Relaxed structures from a DFT study of Ti(OiPr)4 adsorbed on amorphous Si3N4 with 4.3 NH2 and 4.3 NH per nm²

They can include metastable forms and reference structures, such as a clean host or a free molecule. Learned potentials proposed many of the starting structures, and made any amorphous part.

A slab (C12H84N92O4Si62Ti), relaxed in r2SCAN+rVV10 with the first 78 atoms held:
255
Lattice="14.8504 0 0 -0.2059 15.6823 0 0 0 33" pbc="T T F"
H 13.02 4.703 5
H 5.492 12.544 5
H 11.577 2.737 5.169
H 2.224 5.796 5.18
H 4.048 10.578 5.169
H 9.546 13.637 5.18
H 4.895 0.087 5.398
H 6.408 2.757 5.417
H 12.217 7.928 5.398
H 13.73 10.598 5.417
H 0.223 4.558 5.589
H 7.545 12.399 5.589
H 4.157 3.87 5.727
H 11.479 11.711 5.727
H 0.017 7.137 5.786
H 7.34 14.978 5.786
Si 12.192 3.86 5.898
Si 4.664 11.701 5.898
H 9.923 7.277 6.009
H 2.395 15.118 6.009
H 13.265 0.943 6.179
H 5.737 8.784 6.179
N 12.342 7.451 6.282
N 4.814 15.292 6.282
H 1.965 1.413 6.474
N 8.97 2.868 6.483
N 0.587 4.529 6.536
Si 2.178 5.07 6.478
H 9.287 9.254 6.474
N 1.441 10.709 6.483
N 7.909 12.37 6.536
Si 9.501 12.911 6.478
N 3.631 4.099 6.553
H 8.647 6.42 6.608
H 5.314 6.986 6.606
N 10.953 11.94 6.553
H 1.118 14.262 6.608
H 12.636 14.827 6.606
Si 7.124 2.7 6.714
N 10.98 4.927 6.706
Si 14.446 10.541 6.714
N 3.452 12.768 6.706
N 5.484 6.014 6.828
N 12.807 13.855 6.828
Si 10.975 6.671 6.867
Si 13.918 7.426 6.882
Si 3.447 14.512 6.867
Si 6.389 15.267 6.882
N 8.33 5.551 7.019
N 0.802 13.392 7.019
N 13.073 3.293 7.276
N 5.545 11.134 7.276
N 2.119 1.667 7.433
Si 9.514 4.366 7.401
N 9.441 9.508 7.433
Si 1.986 12.207 7.401
N 6.909 1.189 7.522
Si 13.011 1.568 7.501
N 14.232 9.03 7.522
Si 5.483 9.409 7.501
Si 4.238 5.205 7.707
Si 11.56 13.046 7.707
Si 14.318 4.451 7.774
Si 6.811 5.541 7.783
N 2.79 6.118 7.84
Si 6.79 12.292 7.774
Si 14.133 13.382 7.783
N 10.112 13.959 7.84
Si 9.845 1.893 7.914
N 6.641 3.792 7.904
Si 2.317 9.735 7.914
N 13.963 11.633 7.904
N 11.346 1.037 7.985
N 3.818 8.878 7.985
N 14.023 6.166 8.137
N 6.495 14.007 8.137
N 10.729 7.092 8.543
N 3.201 14.934 8.543
Si 3.164 1.044 8.63
N 14.381 1.148 8.563
Si 0.951 2.164 8.609
Si 10.462 8.858 8.627
N 6.868 8.952 8.572
Si 8.272 10.007 8.62
N 9.865 3.401 8.782
Si 2.984 7.556 8.768
N 2.337 11.222 8.783
Si 10.207 15.389 8.835
N 9.014 0.718 8.879
N 1.542 8.52 8.946
N 4.624 1.76 9.041
N 0.461 3.77 9.008
N 11.951 9.514 8.989
Si 12.868 10.925 9.036
N 7.757 11.61 8.998
Si 5.548 3.2 9.116
Si 7.375 1.16 9.242
Si 14.723 8.906 9.206
N 4.515 4.582 9.294
N 12.002 12.363 9.337
N 13.742 14.215 9.309
N 6.433 6.304 9.4
N 2.105 1.796 9.814
Si 13.807 6.304 9.85
N 9.46 9.67 9.813
Si 6.301 14.217 9.822
Si 14.527 0.005 9.902
Si 7.083 7.793 9.945
Si 11.002 6.226 10.131
N 14.126 10.295 10.083
Si 3.519 14.115 10.101
N 6.748 2.569 10.197
N 3.951 7.383 10.201
N 13.711 7.926 10.229
N 6.374 0.144 10.255
N 12.526 5.296 10.31
Si 4.981 5.927 10.271
N 5.016 13.2 10.296
Si 10.171 3.369 10.449
H 1.143 6.478 10.436
Si 2.699 11.249 10.435
N 10.836 15.184 10.445
Si 13.046 13.195 10.497
Si 12.279 8.833 10.596
Si 8.048 12.185 10.607
N 7.751 13.827 10.573
N 0.898 15.088 10.634
Si 4.957 1.053 10.654
Si 0.691 4.251 10.669
N 0.364 5.896 10.728
N 8.465 7.203 10.744
N 2.465 12.92 10.737
N 11.719 2.604 10.773
N 9.98 5.038 10.847
N 4.243 10.518 10.795
N 11.114 7.663 11.129
Si 4.556 8.816 11.16
Si 10.038 10.49 11.248
N 9.655 12.157 11.208
N 3.549 15.523 11.152
N 13.682 0.692 11.269
Si 11.93 0.909 11.252
Si 2.622 2.458 11.313
N 6.272 8.602 11.279
N 14.492 12.561 11.331
N 9.114 2.451 11.406
Si 12.704 3.906 11.396
N 2.24 4.107 11.426
Si 5.249 11.846 11.405
Si 1.005 13.556 11.397
H 7.904 14.316 11.449
N 1.588 10.489 11.501
Si -0.062 10.893 11.52
Si 10.439 13.745 11.531
N 14.371 3.397 11.602
N 11.695 10.167 11.56
N 6.909 11.326 11.605
N 4.275 2.244 11.723
Si 7.527 3.015 11.711
Si 8.571 5.694 11.697
H 4.791 3.104 11.843
Si 2.139 0 11.884
N 4.739 5.484 11.934
Si 9.527 7.942 11.886
N 12.092 13.49 11.89
H 9.561 1.893 12.125
N 7.37 4.631 12.067
Si 7.238 9.743 12.244
H 1.977 9.867 12.197
Si 14.656 1.801 12.252
N 8.998 9.551 12.329
N 1.565 1.548 12.364
H 5.639 5.146 12.356
H 12.15 10.449 12.421
Si 3.165 5.115 12.461
H 1.169 6.339 12.459
N 3.83 8.623 12.743
H 12.422 13.01 12.715
H 2.438 7.357 12.846
N 9.489 14.273 12.85
N 11.337 0.884 12.888
N 1.487 14.345 12.89
H 6.936 1.059 12.961
N 6.89 2.067 13.017
N 12.23 4.36 12.995
N 2.067 6.396 12.954
N 9.183 6.703 13.014
H 14.207 7.563 13.007
N 14.102 10.427 13.044
N 4.78 12.385 12.97
H 11.255 4.589 13.133
H 3.874 12.819 13.069
H 4.266 7.847 13.236
H 9.48 15.223 13.184
H 4.037 9.445 13.303
H 11.597 0.053 13.406
H 11.699 1.681 13.402
H 14.201 9.471 13.351
H 8.908 13.628 13.358
H 2.074 13.938 13.602
H 12.566 3.735 13.717
H 13.248 6.258 13.691
H 12.606 7.899 13.685
H 4.997 3.431 13.79
H 9.769 6.385 13.769
C 13.517 7.31 13.817
N 6.547 9.654 13.837
H 14.371 11.048 13.797
H 4.998 11.782 13.751
N 14.032 1.768 13.869
H 7.17 2.374 13.938
O 3.292 4.575 14.054
H 13.859 0.83 14.212
H 6.524 8.697 14.177
H 3.063 1.983 14.413
H 14.672 2.213 14.518
H 7.081 10.192 14.511
C 4.342 3.699 14.618
H 2.156 9.466 14.971
Ti 2.035 6.013 15.094
C 3.711 2.439 15.162
H 5.577 5.373 15.196
C 14.125 7.564 15.181
O 0.504 6.876 15.294
H 14.357 8.633 15.309
H 4.506 1.73 15.401
C 5.134 4.481 15.641
O 3.285 7.168 15.633
H 4.458 8.813 15.7
H 5.944 3.85 16.013
C 2.418 9.389 16.029
H 3.131 2.651 16.06
H 12.981 6.065 16.217
H 12.255 7.681 16.238
C 3.574 8.423 16.224
H 14.143 3.733 16.312
O 1.762 4.677 16.301
C 13.197 7.132 16.303
H 2.691 10.382 16.394
H 4.507 4.771 16.487
H 1.54 9.044 16.579
H 0.391 2.514 16.988
C 14.748 3.47 17.182
H 13.645 7.325 17.279
C 0.939 4.545 17.446
H 0.425 5.5 17.623
C 3.913 8.212 17.69
H 4.732 7.5 17.794
H 14.084 3.35 18.041
H 3.041 7.819 18.219
H 4.206 9.154 18.156
H 2.331 3.272 18.488
C 1.816 4.222 18.645
H 2.567 5 18.787
H 1.216 4.146 19.554

A slab (C12H84N92O4Si62Ti), relaxed in r2SCAN+rVV10 with the first 78 atoms held:
255
Lattice="14.8504 0 0 -0.2059 15.6823 0 0 0 33" pbc="T T F"
H 13.02 4.703 5
H 5.492 12.544 5
H 11.577 2.737 5.169
H 2.224 5.796 5.18
H 4.048 10.578 5.169
H 9.546 13.637 5.18
H 4.895 0.087 5.398
H 6.408 2.757 5.417
H 12.217 7.928 5.398
H 13.73 10.598 5.417
H 0.223 4.558 5.589
H 7.545 12.399 5.589
H 4.157 3.87 5.727
H 11.479 11.711 5.727
H 0.017 7.137 5.786
H 7.34 14.978 5.786
Si 12.192 3.86 5.898
Si 4.664 11.701 5.898
H 9.923 7.277 6.009
H 2.395 15.118 6.009
H 13.265 0.943 6.179
H 5.737 8.784 6.179
N 12.342 7.451 6.282
N 4.814 15.292 6.282
H 1.965 1.413 6.474
N 8.97 2.868 6.483
N 0.587 4.529 6.536
Si 2.178 5.07 6.478
H 9.287 9.254 6.474
N 1.441 10.709 6.483
N 7.909 12.37 6.536
Si 9.501 12.911 6.478
N 3.631 4.099 6.553
H 8.647 6.42 6.608
H 5.314 6.986 6.606
N 10.953 11.94 6.553
H 1.118 14.262 6.608
H 12.636 14.827 6.606
Si 7.124 2.7 6.714
N 10.98 4.927 6.706
Si 14.446 10.541 6.714
N 3.452 12.768 6.706
N 5.484 6.014 6.828
N 12.807 13.855 6.828
Si 10.975 6.671 6.867
Si 13.918 7.426 6.882
Si 3.447 14.512 6.867
Si 6.389 15.267 6.882
N 8.33 5.551 7.019
N 0.802 13.392 7.019
N 13.073 3.293 7.276
N 5.545 11.134 7.276
N 2.119 1.667 7.433
Si 9.514 4.366 7.401
N 9.441 9.508 7.433
Si 1.986 12.207 7.401
N 6.909 1.189 7.522
Si 13.011 1.568 7.501
N 14.232 9.03 7.522
Si 5.483 9.409 7.501
Si 4.238 5.205 7.707
Si 11.56 13.046 7.707
Si 14.318 4.451 7.774
Si 6.811 5.541 7.783
N 2.79 6.118 7.84
Si 6.79 12.292 7.774
Si 14.133 13.382 7.783
N 10.112 13.959 7.84
Si 9.845 1.893 7.914
N 6.641 3.792 7.904
Si 2.317 9.735 7.914
N 13.963 11.633 7.904
N 11.346 1.037 7.985
N 3.818 8.878 7.985
N 14.023 6.166 8.137
N 6.495 14.007 8.137
N 10.729 7.092 8.543
N 3.201 14.934 8.543
Si 3.137 1.015 8.626
N 14.394 1.111 8.575
Si 0.949 2.165 8.62
Si 10.485 8.884 8.628
N 6.854 8.991 8.561
Si 8.273 10.009 8.609
N 9.865 3.379 8.786
Si 2.888 7.548 8.837
N 2.335 11.243 8.781
Si 10.304 15.396 8.77
N 1.488 8.557 8.876
N 9.069 0.681 8.95
N 4.627 1.669 8.984
Si 5.541 3.083 9.03
N 0.437 3.768 8.997
N 11.948 9.596 9.033
N 7.78 11.615 9.016
Si 12.87 11.037 9.111
Si 7.397 1.063 9.205
Si 14.701 8.998 9.24
N 4.679 4.523 9.337
N 6.422 6.377 9.306
N 11.834 12.418 9.293
N 13.747 14.144 9.402
N 2.136 1.826 9.814
Si 13.832 6.372 9.823
N 9.427 9.636 9.81
Si 7.001 7.85 9.901
Si 6.285 14.143 9.853
Si 14.4 15.631 9.947
N 6.793 2.451 10.078
Si 11.05 6.274 10.099
Si 3.479 14.064 10.127
N 6.389 0.084 10.233
N 14.072 10.407 10.189
N 11.264 15.219 10.208
N 12.544 5.353 10.292
N 13.699 7.982 10.252
N 5.002 13.133 10.3
Si 12.293 13.762 10.273
Si 10.224 3.41 10.442
N 3.52 7.346 10.447
Si 2.647 11.21 10.446
Si 5.725 5.359 10.494
H 8.461 14.337 10.511
Si 4.954 0.992 10.592
Si 0.726 4.344 10.608
N 0.429 5.984 10.575
N 8.43 7.25 10.634
Si 12.284 8.891 10.646
N 9.995 5.081 10.734
Si 8.013 12.092 10.682
N 0.935 15.039 10.739
N 11.761 2.669 10.812
N 4.195 10.451 10.762
N 2.456 12.88 10.847
N 7.681 13.738 10.759
N 3.586 15.5 11.133
Si 12.076 0.966 11.172
Si 2.707 2.647 11.25
N 2.332 4.317 11.217
N 11.083 7.681 11.152
N 13.794 0.754 11.284
N 7.175 4.723 11.319
N 6.157 8.534 11.266
Si 4.406 8.76 11.259
Si 9.946 10.293 11.306
Si 12.776 4.003 11.406
Si 8.536 5.718 11.395
N 1.59 10.284 11.394
Si 5.176 11.742 11.399
N 9.567 11.944 11.426
N 9.11 2.672 11.523
Si 7.456 3.055 11.506
Si 3.122 5.91 11.533
H 0.592 6.471 11.451
N 4.359 2.316 11.562
N 14.434 3.48 11.598
N 6.844 11.236 11.622
N 11.605 10.094 11.702
Si 0.004 10.845 11.701
Si 1.041 13.528 11.69
H 12.118 10.963 11.777
Si 2.2 0.097 11.885
N 4.774 5.643 11.89
Si 9.467 7.84 11.886
N 12.068 13.305 11.938
H 2.041 9.755 12.133
N -0.159 12.462 12.058
Si 14.758 1.9 12.244
H 9.476 1.982 12.166
N 1.667 1.705 12.329
Si 7.136 9.632 12.262
H 12.987 12.96 12.327
H 4.835 2.689 12.375
N 8.905 9.389 12.366
Si 10.515 12.892 12.492
H 8.533 14.137 12.575
H 5.114 5.176 12.718
N 11.363 0.731 12.763
N 2.159 6.47 12.828
N 9.018 6.503 12.889
N 3.824 8.779 12.896
H 14.339 8.873 12.926
N 6.724 2.547 12.993
N 12.311 4.561 12.965
H 11.416 5.02 13.049
N 14.223 9.876 12.996
N 4.635 12.12 12.993
N 1.642 14.539 13.008
H 6.58 1.555 13.12
H 3.882 12.787 13.085
N 9.419 14.137 13.096
H 9.794 15.101 13.052
H 2.239 7.412 13.181
H 11.65 15.633 13.196
H 11.586 1.537 13.342
H 1.661 5.825 13.419
H 4.116 9.641 13.353
H 6.336 14.421 13.387
H 4.148 8.005 13.463
H 9.6 6.09 13.601
H 12.494 3.949 13.748
H 5.351 12.267 13.688
N 14.056 1.835 13.831
H 7.179 2.915 13.819
H 12.029 10.726 13.782
H 2.172 14.23 13.807
H 5.449 0.027 13.897
N 6.557 9.549 13.883
H 14.496 10.185 13.918
O 10.66 12.257 14.051
H 7.924 0.637 14.181
H 14.042 0.892 14.207
H 6.422 8.6 14.211
C 6.007 15.008 14.247
H 13.382 12.675 14.402
H 14.559 2.413 14.495
H 7.218 10.001 14.505
C 11.683 11.338 14.612
C 7.377 0.036 14.921
H 5.526 14.335 14.962
H 10.152 9.936 15.158
C 12.837 12.136 15.18
Ti 9.222 13.421 15.163
O 8.086 14.774 15.42
C 11.002 10.442 15.617
H 13.541 11.44 15.642
O 8.172 12.021 15.595
H 6.211 1.683 15.694
H 12.494 12.83 15.945
H 11.716 9.688 15.952
H 6.306 11.313 15.966
C 6.924 0.94 16.058
O 10.442 13.796 16.412
H 7.773 1.454 16.509
H 10.657 11.004 16.488
C 7.2 11.586 16.541
H 8.021 9.579 16.552
H 6.43 0.347 16.83
H 6.46 13.568 17.002
H 10.191 0.651 17.064
C 7.727 10.355 17.259
H 11.924 14.813 17.335
C 6.84 12.69 17.52
C 10.912 14.453 17.571
H 6.96 9.948 17.921
H 8.602 10.616 17.86
C 10.031 15.641 17.906
H 7.722 12.988 18.094
H 9.014 15.311 18.129
H 6.078 12.334 18.216
H 11.633 12.606 18.422
C 11.003 13.449 18.707
H 10.634 0.488 18.774
H 10.009 13.07 18.957
H 11.428 13.916 19.598

A slab (C12H84N92O4Si62Ti), relaxed in r2SCAN+rVV10 with the first 78 atoms held:
255
Lattice="14.8504 0 0 -0.2059 15.6823 0 0 0 33" pbc="T T F"
H 13.02 4.703 5
H 5.492 12.544 5
H 11.577 2.737 5.169
H 2.224 5.796 5.18
H 4.048 10.578 5.169
H 9.546 13.637 5.18
H 4.895 0.087 5.398
H 6.408 2.757 5.417
H 12.217 7.928 5.398
H 13.73 10.598 5.417
H 0.223 4.558 5.589
H 7.545 12.399 5.589
H 4.157 3.87 5.727
H 11.479 11.711 5.727
H 0.017 7.137 5.786
H 7.34 14.978 5.786
Si 12.192 3.86 5.898
Si 4.664 11.701 5.898
H 9.923 7.277 6.009
H 2.395 15.118 6.009
H 13.265 0.943 6.179
H 5.737 8.784 6.179
N 12.342 7.451 6.282
N 4.814 15.292 6.282
H 1.965 1.413 6.474
N 8.97 2.868 6.483
N 0.587 4.529 6.536
Si 2.178 5.07 6.478
H 9.287 9.254 6.474
N 1.441 10.709 6.483
N 7.909 12.37 6.536
Si 9.501 12.911 6.478
N 3.631 4.099 6.553
H 8.647 6.42 6.608
H 5.314 6.986 6.606
N 10.953 11.94 6.553
H 1.118 14.262 6.608
H 12.636 14.827 6.606
Si 7.124 2.7 6.714
N 10.98 4.927 6.706
Si 14.446 10.541 6.714
N 3.452 12.768 6.706
N 5.484 6.014 6.828
N 12.807 13.855 6.828
Si 10.975 6.671 6.867
Si 13.918 7.426 6.882
Si 3.447 14.512 6.867
Si 6.389 15.267 6.882
N 8.33 5.551 7.019
N 0.802 13.392 7.019
N 13.073 3.293 7.276
N 5.545 11.134 7.276
N 2.119 1.667 7.433
Si 9.514 4.366 7.401
N 9.441 9.508 7.433
Si 1.986 12.207 7.401
N 6.909 1.189 7.522
Si 13.011 1.568 7.501
N 14.232 9.03 7.522
Si 5.483 9.409 7.501
Si 4.238 5.205 7.707
Si 11.56 13.046 7.707
Si 14.318 4.451 7.774
Si 6.811 5.541 7.783
N 2.79 6.118 7.84
Si 6.79 12.292 7.774
Si 14.133 13.382 7.783
N 10.112 13.959 7.84
Si 9.845 1.893 7.914
N 6.641 3.792 7.904
Si 2.317 9.735 7.914
N 13.963 11.633 7.904
N 11.346 1.037 7.985
N 3.818 8.878 7.985
N 14.023 6.166 8.137
N 6.495 14.007 8.137
N 10.729 7.092 8.543
N 3.201 14.934 8.543
Si 3.137 1.025 8.628
N 14.387 1.162 8.561
Si 0.96 2.19 8.616
Si 10.461 8.868 8.632
N 6.859 9.006 8.557
Si 8.281 10.033 8.611
N 9.863 3.391 8.789
Si 2.902 7.546 8.838
N 2.337 11.233 8.786
Si 10.222 15.388 8.834
N 9.026 0.709 8.888
N 1.5 8.547 8.883
N 4.62 1.684 9.001
Si 5.543 3.094 9.039
N 0.447 3.788 8.996
N 11.934 9.541 9.033
Si 12.876 10.939 9.042
N 7.767 11.629 8.996
Si 7.38 1.082 9.216
Si 14.708 8.932 9.219
N 4.678 4.533 9.344
N 6.419 6.385 9.316
N 12 12.372 9.344
N 13.744 14.217 9.322
N 2.144 1.859 9.81
Si 13.802 6.348 9.823
N 9.46 9.7 9.806
Si 6.266 14.183 9.825
Si 14.513 0.024 9.898
Si 6.985 7.873 9.894
N 6.793 2.483 10.091
Si 11.029 6.261 10.104
N 14.124 10.333 10.087
Si 3.485 14.092 10.104
N 6.353 0.112 10.253
N 12.513 5.327 10.272
N 13.681 7.956 10.251
N 4.974 13.164 10.27
Si 2.649 11.244 10.449
Si 10.187 3.417 10.451
Si 5.72 5.368 10.51
N 3.521 7.368 10.458
Si 13.043 13.198 10.52
N 10.832 15.223 10.453
Si 4.92 1.006 10.615
Si 0.707 4.342 10.617
N 0.398 5.977 10.589
N 8.428 7.306 10.608
Si 12.261 8.863 10.636
Si 8.025 12.184 10.617
N 7.709 13.816 10.595
N 0.892 15.137 10.627
N 11.711 2.664 10.838
N 9.958 5.096 10.761
N 4.182 10.501 10.837
N 2.419 12.924 10.77
N 3.541 15.506 11.143
N 2.309 4.327 11.24
N 11.083 7.672 11.151
Si 10.017 10.508 11.244
N 9.635 12.171 11.219
N 13.691 0.748 11.265
Si 11.94 0.946 11.271
Si 2.689 2.659 11.262
N 6.168 8.589 11.265
Si 4.413 8.787 11.278
Si 12.741 3.985 11.399
N 7.164 4.751 11.375
Si 8.518 5.782 11.419
Si 5.207 11.822 11.398
N 14.473 12.576 11.399
Si 0.979 13.608 11.438
N 9.087 2.658 11.52
Si 7.447 3.066 11.538
Si 3.104 5.923 11.54
H 0.539 6.468 11.466
N 1.554 10.44 11.484
Si 10.427 13.771 11.524
H 7.852 14.282 11.488
N 4.338 2.331 11.585
N 14.402 3.468 11.581
N 11.674 10.187 11.625
Si -0.081 10.885 11.566
N 6.872 11.309 11.584
Si 2.139 0.108 11.843
Si 9.464 7.96 11.826
N 4.755 5.66 11.9
N 12.071 13.515 11.892
Si 14.695 1.883 12.22
H 9.492 2.051 12.224
Si 7.173 9.727 12.221
N 1.619 1.697 12.318
N 8.952 9.545 12.31
H 1.99 9.974 12.272
H 4.795 2.588 12.454
H 11.801 10.125 12.633
H 5.082 5.164 12.717
H 12.359 13.027 12.732
N 2.138 6.48 12.836
N 9.428 14.318 12.808
N 11.355 0.904 12.915
N 8.994 6.643 12.874
N 3.831 8.749 12.919
N 1.466 14.476 12.889
N 6.748 2.489 13.026
N 12.312 4.574 12.965
N 4.776 12.41 12.961
H 11.373 4.934 13.071
N 14.281 10.263 13.084
H 3.848 12.795 13.068
H 6.841 1.496 13.206
H 2.196 7.423 13.189
H 9.568 15.239 13.198
H 14.534 9.315 13.319
H 11.645 0.058 13.396
H 11.766 1.68 13.427
H 1.616 5.834 13.403
H 4.099 7.905 13.414
H 4.246 9.522 13.431
H 9.157 13.623 13.488
H 9.575 6.256 13.603
H 13.462 10.554 13.593
H 2.039 14.091 13.625
H 12.562 3.976 13.741
H 5.022 11.822 13.746
N 14.051 1.83 13.831
H 7.074 2.99 13.843
N 6.544 9.664 13.836
H 11.316 8.174 13.963
H 13.729 14.205 14.104
H 13.891 0.888 14.167
H 6.435 8.719 14.187
H 7.322 12.766 14.427
H 14.664 2.29 14.495
H 7.136 10.17 14.485
O 11.559 10.046 14.709
H 0.195 12.268 14.849
O 12.45 12.782 14.785
C 11.314 8.664 14.947
H 9.176 8.885 14.953
C 13.478 13.728 15.062
H 13.409 8.275 15.298
C 7.33 12.859 15.515
C 9.956 8.485 15.601
Ti 11.343 11.615 15.609
O 9.625 12.191 15.552
C -0.141 13.007 15.578
H 12.067 15.266 15.646
H 9.043 14.146 15.658
H 9.747 7.429 15.785
C 12.447 8.084 15.775
H 0.666 13.72 15.757
H 6.631 13.654 15.786
H 12.328 7.004 15.881
H 6.965 11.923 15.947
C 8.721 13.165 16.042
C 12.954 14.765 16.042
H 13.715 15.519 16.254
H 14.478 12.494 16.516
H 9.933 9.01 16.561
H 12.457 8.536 16.77
H 12.682 14.281 16.985
O 11.856 11.418 17.301
C 8.764 13.199 17.561
H 9.772 13.421 17.915
H 8.083 13.96 17.947
H 8.463 12.228 17.961
H 13.174 10.39 18.451
C 12.303 11.046 18.586
H 10.919 9.394 18.736
H 13.518 12.819 18.817
C 11.205 10.28 19.303
H 10.325 10.915 19.423
C 12.731 12.287 19.351
H 11.88 12.959 19.48
H 11.543 9.963 20.291
H 13.108 12.013 20.338

A slab (H56N92Si62), relaxed in r2SCAN+rVV10 with the first 78 atoms held:
210
Lattice="14.8504 0 0 -0.2059 15.6823 0 0 0 26" pbc="T T F"
H 13.02 4.703 5
H 5.492 12.544 5
H 11.577 2.737 5.169
H 2.224 5.796 5.18
H 4.048 10.578 5.169
H 9.546 13.637 5.18
H 4.895 0.087 5.398
H 6.408 2.757 5.417
H 12.217 7.928 5.398
H 13.73 10.598 5.417
H 0.223 4.558 5.589
H 7.545 12.399 5.589
H 4.157 3.87 5.727
H 11.479 11.711 5.727
H 0.017 7.137 5.786
H 7.34 14.978 5.786
Si 12.192 3.86 5.898
Si 4.664 11.701 5.898
H 9.923 7.277 6.009
H 2.395 15.118 6.009
H 13.265 0.943 6.179
H 5.737 8.784 6.179
N 12.342 7.451 6.282
N 4.814 15.292 6.282
H 1.965 1.413 6.474
N 8.97 2.868 6.483
N 0.587 4.529 6.536
Si 2.178 5.07 6.478
H 9.287 9.254 6.474
N 1.441 10.709 6.483
N 7.909 12.37 6.536
Si 9.501 12.911 6.478
N 3.631 4.099 6.553
H 8.647 6.42 6.608
H 5.314 6.986 6.606
N 10.953 11.94 6.553
H 1.118 14.262 6.608
H 12.636 14.827 6.606
Si 7.124 2.7 6.714
N 10.98 4.927 6.706
Si 14.446 10.541 6.714
N 3.452 12.768 6.706
N 5.484 6.014 6.828
N 12.807 13.855 6.828
Si 10.975 6.671 6.867
Si 13.918 7.426 6.882
Si 3.447 14.512 6.867
Si 6.389 15.267 6.882
N 8.33 5.551 7.019
N 0.802 13.392 7.019
N 13.073 3.293 7.276
N 5.545 11.134 7.276
N 2.119 1.667 7.433
Si 9.514 4.366 7.401
N 9.441 9.508 7.433
Si 1.986 12.207 7.401
N 6.909 1.189 7.522
Si 13.011 1.568 7.501
N 14.232 9.03 7.522
Si 5.483 9.409 7.501
Si 4.238 5.205 7.707
Si 11.56 13.046 7.707
Si 14.318 4.451 7.774
Si 6.811 5.541 7.783
N 2.79 6.118 7.84
Si 6.79 12.292 7.774
Si 14.133 13.382 7.783
N 10.112 13.959 7.84
Si 9.845 1.893 7.914
N 6.641 3.792 7.904
Si 2.317 9.735 7.914
N 13.963 11.633 7.904
N 11.346 1.037 7.985
N 3.818 8.878 7.985
N 14.023 6.166 8.137
N 6.495 14.007 8.137
N 10.729 7.092 8.543
N 3.201 14.934 8.543
Si 3.136 1.021 8.635
N 14.368 1.127 8.566
Si 0.921 2.159 8.594
N 6.87 8.948 8.573
Si 10.462 8.859 8.627
Si 8.268 10.002 8.621
N 9.865 3.396 8.788
Si 2.979 7.545 8.788
N 2.348 11.229 8.782
Si 10.21 15.387 8.834
N 9.013 0.718 8.879
N 1.549 8.531 8.944
N 0.461 3.769 9.011
N 11.955 9.505 8.989
Si 12.875 10.916 9.031
N 7.76 11.611 8.995
N 4.556 1.814 9.11
Si 5.536 3.228 9.108
Si 7.374 1.147 9.226
Si -0.113 8.892 9.207
N 4.519 4.592 9.277
N 12.003 12.354 9.338
N 13.759 14.189 9.326
N 6.48 6.274 9.401
N 2.024 1.682 9.809
Si 13.861 6.305 9.847
N 9.46 9.667 9.814
Si 6.295 14.216 9.824
Si 7.077 7.783 9.949
Si 14.331 15.665 9.921
Si 11.043 6.233 10.115
N 14.127 10.281 10.073
Si 3.522 14.125 10.123
N 6.354 0.154 10.236
N 6.717 2.559 10.204
N 4.014 7.39 10.157
N 12.55 5.296 10.27
Si 5 5.92 10.291
N 13.732 7.919 10.257
N 5.013 13.213 10.312
Si 10.204 3.368 10.45
Si 2.716 11.242 10.438
N 10.834 15.193 10.445
Si 13.054 13.163 10.511
N 0.463 5.912 10.635
Si 12.296 8.838 10.595
Si 8.045 12.191 10.603
N 7.748 13.837 10.568
Si 4.97 1.11 10.66
Si 0.757 4.277 10.67
N 2.473 12.919 10.741
N 0.885 15.036 10.691
N 11.741 2.621 10.81
N 10.012 5.038 10.837
N 8.473 7.21 10.766
N 4.26 10.515 10.806
N 11.13 7.664 11.129
Si 4.542 8.787 11.165
Si 10.039 10.501 11.241
N 9.656 12.168 11.195
N 3.555 15.565 11.192
N 13.679 0.677 11.279
Si 11.932 0.909 11.257
Si 2.475 2.338 11.291
N 6.276 8.602 11.28
N 9.131 2.443 11.408
Si 12.761 3.939 11.39
N 2.281 4.002 11.376
H 0.678 6.476 11.444
Si 5.251 11.839 11.415
N 14.48 12.505 11.378
Si 1.002 13.492 11.43
N 11.698 10.181 11.549
N 1.609 10.504 11.516
Si -0.053 10.828 11.527
Si 10.441 13.748 11.524
H 7.906 14.305 11.456
N 14.419 3.379 11.586
N 6.917 11.335 11.604
Si 7.536 2.933 11.694
Si 8.671 5.729 11.688
N 4.194 2.371 11.794
N 4.923 5.404 11.876
Si 9.548 7.972 11.89
N 12.092 13.494 11.892
Si 1.915 15.611 11.944
H 9.593 1.898 12.131
N 7.511 4.578 12.11
H 2.001 9.762 12.094
Si 3.775 4.306 12.222
Si 7.228 9.744 12.243
Si 14.623 1.794 12.265
H 6.551 4.969 12.253
N 9.001 9.568 12.335
N 1.526 1.47 12.427
H 12.109 10.374 12.457
N 3.661 8.505 12.627
H 4.344 1.999 12.732
H 12.411 13.007 12.718
N 9.464 14.283 12.827
N 11.326 0.887 12.891
N 12.341 4.53 12.949
H 3.675 7.526 12.893
N 1.505 14.266 12.933
H 7.058 1.003 12.97
N 6.837 1.991 12.971
N 9.231 6.712 13.017
N 14.118 10.183 12.992
N 4.787 12.4 12.978
H 3.854 12.784 13.043
H 11.446 4.984 13.055
H 14.196 9.179 13.114
H 9.519 15.213 13.209
H 11.593 0.052 13.402
H 11.717 1.672 13.402
H 3.963 9.073 13.411
H 8.967 13.614 13.392
H 2.09 13.845 13.637
H 12.562 3.948 13.744
H 4.948 11.737 13.725
H 9.801 6.42 13.794
N 6.495 9.655 13.807
H 14.478 10.624 13.83
N 13.957 1.812 13.863
H 6.949 2.361 13.905
N 3.454 4.202 13.887
H 6.355 8.704 14.125
H 13.866 0.894 14.282
H 2.705 3.656 14.279
H 14.5 2.387 14.496
H 6.984 10.164 14.532
H 4.098 4.559 14.571
